Relaxed structures: R-3m Bi4Se3(0001) on R-3 CaSnO3(0001)

7 cells of Bi4Se3(0001) on 4 of CaSnO3(0001), with [5-4-10] along [1-210]; the film is strained by −2.7% and −2.7% in the plane and +4.7% along its normal. The learned potential PET-MAD placed the film on the substrate, for up to three pairs of terminations. DFT then relaxed up to 6 Å on each side of the interface, with the rest of the substrate held and the rest of the film rigid, and the same atoms of each slab alone.

The interface (28 Bi, 32 Ca, 96 O, 21 Se and 32 Sn atoms), relaxed in r2SCAN+rVV10:
209
Lattice="11.0071 0 0 -5.5036 9.5325 0 0 0 48" pbc="T T F"
Ca 0.001 -0.001 7.409
Ca 5.504 -0.001 7.409
Ca -2.751 4.766 7.409
Ca 2.753 4.766 7.409
O 3.435 0.041 8.076
O 8.938 0.041 8.076
O 1.07 1.768 8.079
O 6.574 1.768 8.079
O 3.75 2.955 8.079
O 9.254 2.955 8.079
O 0.683 4.807 8.076
O 6.187 4.807 8.076
O -1.681 6.534 8.079
O 3.822 6.534 8.079
O 0.999 7.722 8.079
O 6.502 7.722 8.079
Sn 0.001 3.176 9.1
Sn 5.505 3.176 9.1
Sn -2.751 7.942 9.1
Sn 2.753 7.942 9.1
Sn 2.752 1.588 9.315
Sn 8.256 1.588 9.315
Sn 0.001 6.354 9.315
Sn 5.504 6.354 9.315
O -0.977 1.83 10.385
O 4.527 1.83 10.385
O 1.655 3.001 10.386
O 7.159 3.001 10.386
O -0.673 4.697 10.388
O 4.83 4.697 10.388
O -3.729 6.596 10.385
O 1.775 6.596 10.385
O -1.096 7.768 10.386
O 4.407 7.768 10.386
O -3.425 9.463 10.388
O 2.079 9.463 10.388
Ca -2.751 4.765 11.336
Ca 2.753 4.765 11.336
Ca -5.502 9.531 11.336
Ca 0.001 9.531 11.336
Ca 0 3.178 12.214
Ca 5.504 3.178 12.214
Ca -2.752 7.944 12.214
Ca 2.752 7.944 12.214
O 3.876 0.171 13.151
O 9.379 0.171 13.151
O 0.962 1.324 13.151
O 6.465 1.324 13.151
O 3.418 3.271 13.151
O 8.921 3.271 13.151
O 1.124 4.937 13.151
O 6.628 4.937 13.151
O -1.79 6.091 13.151
O 3.713 6.091 13.151
O 0.666 8.037 13.151
O 6.17 8.037 13.151
Sn 2.752 1.589 14.124
Sn 8.255 1.589 14.124
Sn 0 6.355 14.124
Sn 5.504 6.355 14.124
Sn 0 0 14.505
Sn 5.504 0 14.505
Sn -2.752 4.766 14.505
Sn 2.752 4.766 14.505
O 1.79 0.264 15.478
O 7.294 0.264 15.478
O 4.379 1.418 15.478
O 9.883 1.418 15.478
O 2.086 3.084 15.478
O 7.589 3.084 15.478
O -0.962 5.031 15.478
O 4.542 5.031 15.478
O 1.628 6.184 15.478
O 7.131 6.184 15.478
O -0.666 7.85 15.478
O 4.837 7.85 15.478
Ca 0 3.178 16.415
Ca 5.504 3.178 16.415
Ca -2.752 7.944 16.415
Ca 2.752 7.944 16.415
Ca 2.752 1.589 17.298
Ca 8.255 1.589 17.298
Ca 0 6.355 17.298
Ca 5.504 6.355 17.298
O 0.666 1.683 18.235
O 6.17 1.683 18.235
O -1.628 3.348 18.235
O 3.876 3.348 18.235
O 0.962 4.502 18.235
O 6.465 4.502 18.235
O -2.086 6.449 18.235
O 3.418 6.449 18.235
O -4.38 8.114 18.235
O 1.124 8.114 18.235
O -1.79 9.268 18.235
O 3.713 9.268 18.235
Sn 0 0 19.209
Sn 5.504 0 19.209
Sn -2.752 4.766 19.209
Sn 2.752 4.766 19.209
Sn 0 3.178 19.589
Sn 5.504 3.178 19.589
Sn -2.752 7.944 19.589
Sn 2.752 7.944 19.589
O -0.666 1.495 20.562
O 4.838 1.495 20.562
O 1.79 3.442 20.562
O 7.294 3.442 20.562
O -1.124 4.596 20.562
O 4.379 4.596 20.562
O -3.418 6.261 20.562
O 2.086 6.261 20.562
O -0.962 8.208 20.562
O 4.542 8.208 20.562
O -3.876 9.362 20.562
O 1.628 9.362 20.562
Ca 2.755 1.587 21.504
Ca 8.255 1.592 21.501
Ca 0 6.356 21.5
Ca 5.502 6.354 21.503
Ca -0.002 0.004 22.353
Ca 5.502 0.002 22.381
Ca -2.747 4.76 22.382
Ca 2.753 4.772 22.381
O 3.433 0.06 23.35
O 6.612 1.771 23.322
O 3.731 2.929 23.327
O 9.249 2.935 23.339
O 0.678 4.829 23.347
O 6.175 4.851 23.326
O 3.84 6.537 23.346
O 0.977 7.706 23.349
O 8.975 0.065 23.393
O 1.076 1.722 23.399
O -1.665 6.53 23.354
O 6.459 7.753 23.403
Sn 0.002 3.184 24.437
Sn 5.509 3.183 24.393
Sn -2.744 7.944 24.44
Sn 2.742 7.942 24.436
Sn 2.773 1.592 24.637
Sn 8.251 1.605 24.631
Sn 5.492 6.348 24.636
Sn 0 6.353 24.629
O 4.535 1.82 25.633
O 7.183 3.026 25.622
O 4.817 4.707 25.638
O -1.033 1.873 25.691
O 1.7 2.999 25.658
O -0.663 4.732 25.669
O -3.766 6.581 25.667
O 1.733 6.593 25.669
O -1.075 7.727 25.682
O 4.39 7.698 25.698
O -3.344 9.497 25.705
O 2.054 9.509 25.651
Ca -5.495 9.53 26.06
Ca -2.736 4.774 26.323
Ca 2.754 4.789 26.325
Ca -0.022 9.52 26.323
Se 3.909 1.547 28.924
Se 0.777 4.285 28.913
Se 4.686 5.653 28.937
Se -2.383 6.991 28.887
Se 1.542 8.377 28.927
Se 7.841 2.925 28.953
Se -0.029 0.198 29.081
Bi -0.036 6.551 30.398
Bi 6.234 1.084 30.508
Bi -0.835 2.503 30.512
Bi 3.119 3.843 30.508
Bi 7.069 5.187 30.496
Bi 3.895 7.867 30.522
Bi -3.124 9.273 30.491
Se 8.633 0.666 32.431
Se 1.559 1.995 32.429
Se 5.482 3.377 32.442
Se -1.609 4.75 32.431
Se 2.328 6.076 32.431
Se 6.248 7.463 32.431
Se -0.793 8.823 32.428
Bi -0.021 0.194 34.325
Bi 3.91 1.556 34.325
Bi 7.841 2.918 34.325
Bi 0.765 4.28 34.325
Bi 4.697 5.642 34.325
Bi -2.379 7.003 34.325
Bi 1.552 8.365 34.325
Se 6.268 1.103 35.883
Se -0.808 2.465 35.883
Se 3.123 3.827 35.883
Se 7.054 5.189 35.883
Se -0.022 6.55 35.883
Se 3.909 7.912 35.883
Se -3.167 9.274 35.883
Bi 8.614 0.646 38.654
Bi 1.538 2.008 38.654
Bi 5.469 3.37 38.654
Bi -1.607 4.732 38.654
Bi 2.325 6.094 38.654
Bi 6.256 7.455 38.654
Bi -0.82 8.817 38.654
Bi -0.034 0.194 40.462
Bi 3.897 1.555 40.462
Bi 7.828 2.917 40.462
Bi 0.752 4.279 40.462
Bi 4.683 5.641 40.462
Bi -2.393 7.002 40.462
Bi 1.538 8.364 40.462

The strained slab of R-3m Bi4Se3(0001) alone (28 Bi and 21 Se atoms), relaxed in r2SCAN+rVV10:
49
Lattice="11.0071 0 0 -5.5036 9.5325 0 0 0 25.6" pbc="T T F"
Se -0.02 0.207 7.054
Se 3.912 1.57 7.055
Se 7.842 2.931 7.052
Se 0.765 4.293 7.055
Se 4.698 5.656 7.055
Se -2.378 7.016 7.053
Se 1.552 8.379 7.054
Bi 6.267 1.111 8.585
Bi -0.811 2.472 8.584
Bi 3.121 3.835 8.585
Bi 7.053 5.195 8.584
Bi -0.024 6.559 8.584
Bi 3.906 7.921 8.585
Bi -3.168 9.281 8.584
Se 8.626 0.66 10.522
Se 1.55 2.022 10.52
Se 5.481 3.384 10.521
Se -1.595 4.745 10.521
Se 2.336 6.107 10.521
Se 6.267 7.469 10.52
Se -0.808 8.831 10.521
Bi -0.019 0.205 12.412
Bi 3.912 1.567 12.412
Bi 7.843 2.928 12.412
Bi 0.767 4.29 12.412
Bi 4.699 5.652 12.412
Bi -2.377 7.014 12.412
Bi 1.554 8.376 12.412
Se 6.269 1.114 13.971
Se -0.806 2.475 13.971
Se 3.125 3.837 13.971
Se 7.056 5.199 13.971
Se -0.02 6.561 13.971
Se 3.911 7.923 13.971
Se -3.165 9.284 13.971
Bi 8.616 0.657 16.741
Bi 1.54 2.019 16.741
Bi 5.471 3.381 16.741
Bi -1.605 4.742 16.741
Bi 2.326 6.104 16.741
Bi 6.258 7.466 16.741
Bi -0.818 8.828 16.741
Bi -0.033 0.204 18.549
Bi 3.899 1.566 18.549
Bi 7.83 2.927 18.549
Bi 0.754 4.289 18.549
Bi 4.685 5.651 18.549
Bi -2.391 7.013 18.549
Bi 1.54 8.374 18.549

The interface (28 Bi, 32 Ca, 96 O, 21 Se and 32 Sn atoms), relaxed in r2SCAN+rVV10:
209
Lattice="11.0071 0 0 -5.5036 9.5325 0 0 0 48" pbc="T T F"
Ca 0.001 -0.001 7.357
Ca 5.504 -0.001 7.357
Ca -2.751 4.766 7.357
Ca 2.753 4.766 7.357
O 3.435 0.041 8.024
O 8.938 0.041 8.024
O 1.07 1.768 8.027
O 6.574 1.768 8.027
O 3.75 2.955 8.027
O 9.254 2.955 8.027
O 0.683 4.807 8.024
O 6.187 4.807 8.024
O -1.681 6.534 8.027
O 3.822 6.534 8.027
O 0.999 7.722 8.027
O 6.502 7.722 8.027
Sn 0.001 3.176 9.049
Sn 5.505 3.176 9.049
Sn -2.751 7.942 9.049
Sn 2.753 7.942 9.049
Sn 2.752 1.588 9.263
Sn 8.256 1.588 9.263
Sn 0.001 6.354 9.263
Sn 5.504 6.354 9.263
O -0.977 1.83 10.333
O 4.527 1.83 10.333
O 1.655 3.001 10.335
O 7.159 3.001 10.335
O -0.673 4.697 10.336
O 4.83 4.697 10.336
O -3.729 6.596 10.333
O 1.775 6.596 10.333
O -1.096 7.768 10.335
O 4.407 7.768 10.335
O -3.425 9.463 10.336
O 2.079 9.463 10.336
Ca -2.751 4.765 11.284
Ca 2.753 4.765 11.284
Ca -5.502 9.531 11.284
Ca 0.001 9.531 11.284
Ca 0 3.178 12.162
Ca 5.504 3.178 12.162
Ca -2.752 7.944 12.162
Ca 2.752 7.944 12.162
O 3.876 0.171 13.099
O 9.379 0.171 13.099
O 0.962 1.324 13.099
O 6.465 1.324 13.099
O 3.418 3.271 13.099
O 8.921 3.271 13.099
O 1.124 4.937 13.099
O 6.628 4.937 13.099
O -1.79 6.091 13.099
O 3.713 6.091 13.099
O 0.666 8.037 13.099
O 6.17 8.037 13.099
Sn 2.752 1.589 14.072
Sn 8.255 1.589 14.072
Sn 0 6.355 14.072
Sn 5.504 6.355 14.072
Sn 0 0 14.453
Sn 5.504 0 14.453
Sn -2.752 4.766 14.453
Sn 2.752 4.766 14.453
O 1.79 0.264 15.426
O 7.294 0.264 15.426
O 4.379 1.418 15.426
O 9.883 1.418 15.426
O 2.086 3.084 15.426
O 7.589 3.084 15.426
O -0.962 5.031 15.426
O 4.542 5.031 15.426
O 1.628 6.184 15.426
O 7.131 6.184 15.426
O -0.666 7.85 15.426
O 4.837 7.85 15.426
Ca 0 3.178 16.363
Ca 5.504 3.178 16.363
Ca -2.752 7.944 16.363
Ca 2.752 7.944 16.363
Ca 2.752 1.589 17.246
Ca 8.255 1.589 17.246
Ca 0 6.355 17.246
Ca 5.504 6.355 17.246
O 0.666 1.683 18.183
O 6.17 1.683 18.183
O -1.628 3.348 18.183
O 3.876 3.348 18.183
O 0.962 4.502 18.183
O 6.465 4.502 18.183
O -2.086 6.449 18.183
O 3.418 6.449 18.183
O -4.38 8.114 18.183
O 1.124 8.114 18.183
O -1.79 9.268 18.183
O 3.713 9.268 18.183
Sn 0 0 19.157
Sn 5.504 0 19.157
Sn -2.752 4.766 19.157
Sn 2.752 4.766 19.157
Sn 0 3.178 19.537
Sn 5.504 3.178 19.537
Sn -2.752 7.944 19.537
Sn 2.752 7.944 19.537
O -0.666 1.495 20.511
O 4.838 1.495 20.511
O 1.79 3.442 20.511
O 7.294 3.442 20.511
O -1.124 4.596 20.511
O 4.379 4.596 20.511
O -3.418 6.261 20.511
O 2.086 6.261 20.511
O -0.962 8.208 20.511
O 4.542 8.208 20.511
O -3.876 9.362 20.511
O 1.628 9.362 20.511
Ca 2.752 1.59 21.45
Ca 5.5 6.356 21.448
Ca 8.255 1.589 21.456
Ca 0 6.353 21.45
Ca 2.752 4.767 22.325
Ca 8.246 4.775 22.323
Ca -5.497 9.53 22.323
Ca -0.007 9.527 22.324
O 3.425 0.067 23.283
O 8.95 0.079 23.3
O 6.591 1.749 23.297
O 1.08 1.767 23.294
O 3.718 2.933 23.282
O 9.217 2.956 23.304
O 0.683 4.838 23.29
O 6.171 4.822 23.285
O -1.656 6.525 23.285
O 3.845 6.53 23.278
O 0.986 7.707 23.288
O 6.48 7.699 23.28
Sn -0.007 3.187 24.36
Sn 5.49 3.171 24.356
Sn -2.756 7.941 24.364
Sn 2.759 7.947 24.356
Sn 2.743 1.583 24.571
Sn 8.249 1.594 24.583
Sn -0.001 6.363 24.571
Sn 5.502 6.351 24.566
O 4.478 1.842 25.604
O -1.019 1.856 25.621
O 1.666 2.979 25.61
O 7.15 2.973 25.614
O -0.636 4.732 25.616
O 4.811 4.722 25.591
O -3.754 6.567 25.578
O 1.746 6.6 25.605
O 4.417 7.731 25.598
O -1.071 7.765 25.583
O -3.441 9.488 25.584
O 2.099 9.487 25.611
Ca 5.502 0.023 26.221
Ca -2.733 4.752 26.217
Ca 5.48 9.527 26.213
Ca 2.733 4.77 26.261
Bi 0.81 2.764 28.559
Bi 5.274 4.319 28.642
Bi 1.643 7.309 28.627
Bi 8.083 1.592 28.937
Bi 4.057 0.191 29.219
Bi -2.166 5.767 29.309
Bi 5.75 8.341 29.277
Bi 2.582 4.771 30
Bi 5.724 2.166 30.715
Bi -1.233 3.328 30.734
Bi 3.213 8.814 30.745
Bi 1.68 0.918 30.832
Bi -0.37 7.499 30.905
Bi 6.368 5.98 30.954
Se -0.622 1.125 33.544
Se 3.328 2.521 33.542
Se 7.272 3.856 33.542
Se 0.189 5.211 33.542
Se 4.084 6.582 33.544
Se -2.969 7.952 33.516
Se 0.958 9.33 33.545
Bi 4.108 0.233 35.111
Bi 8.039 1.595 35.111
Bi 0.963 2.957 35.111
Bi 4.894 4.318 35.111
Bi -2.182 5.68 35.111
Bi 1.749 7.042 35.111
Bi 5.68 8.404 35.111
Se 1.751 0.689 36.984
Se 5.682 2.05 36.984
Se -1.394 3.412 36.984
Se 2.537 4.774 36.984
Se 6.468 6.136 36.984
Se -0.608 7.498 36.984
Se 3.323 8.859 36.984
Bi -0.607 1.142 38.936
Bi 3.324 2.504 38.936
Bi 7.255 3.865 38.936
Bi 0.179 5.227 38.936
Bi 4.11 6.589 38.936
Bi -2.966 7.951 38.936
Bi 0.965 9.312 38.936
Se 4.108 0.233 40.466
Se 8.04 1.595 40.466
Se 0.963 2.956 40.466
Se 4.895 4.318 40.466
Se -2.181 5.68 40.466
Se 1.75 7.042 40.466
Se 5.681 8.403 40.466

The strained slab of R-3m Bi4Se3(0001) alone (28 Bi and 21 Se atoms), relaxed in r2SCAN+rVV10:
49
Lattice="11.0071 0 0 -5.5036 9.5325 0 0 0 25.6" pbc="T T F"
Bi 4.086 0.241 7.077
Bi 8.018 1.602 7.078
Bi 0.941 2.964 7.077
Bi 4.873 4.327 7.076
Bi -2.204 5.688 7.077
Bi 1.727 7.05 7.077
Bi 5.658 8.412 7.078
Bi 1.737 0.699 8.856
Bi 5.667 2.061 8.856
Bi -1.408 3.423 8.857
Bi 2.523 4.784 8.856
Bi 6.454 6.146 8.857
Bi -0.622 7.508 8.857
Bi 3.309 8.869 8.858
Se -0.628 1.149 11.62
Se 3.304 2.511 11.62
Se 7.235 3.872 11.62
Se 0.158 5.234 11.62
Se 4.09 6.596 11.62
Se -2.986 7.958 11.62
Se 0.945 9.32 11.62
Bi 4.092 0.243 13.192
Bi 8.023 1.604 13.192
Bi 0.947 2.966 13.192
Bi 4.878 4.328 13.192
Bi -2.198 5.69 13.192
Bi 1.733 7.052 13.192
Bi 5.665 8.413 13.192
Se 1.735 0.698 15.065
Se 5.666 2.06 15.065
Se -1.41 3.422 15.065
Se 2.521 4.784 15.065
Se 6.452 6.146 15.065
Se -0.624 7.507 15.065
Se 3.307 8.869 15.065
Bi -0.623 1.151 17.017
Bi 3.308 2.513 17.017
Bi 7.239 3.875 17.017
Bi 0.163 5.237 17.017
Bi 4.094 6.599 17.017
Bi -2.982 7.96 17.017
Bi 0.949 9.322 17.017
Se 4.093 0.242 18.547
Se 8.024 1.604 18.547
Se 0.948 2.966 18.547
Se 4.879 4.328 18.547
Se -2.197 5.689 18.547
Se 1.734 7.051 18.547
Se 5.665 8.413 18.547
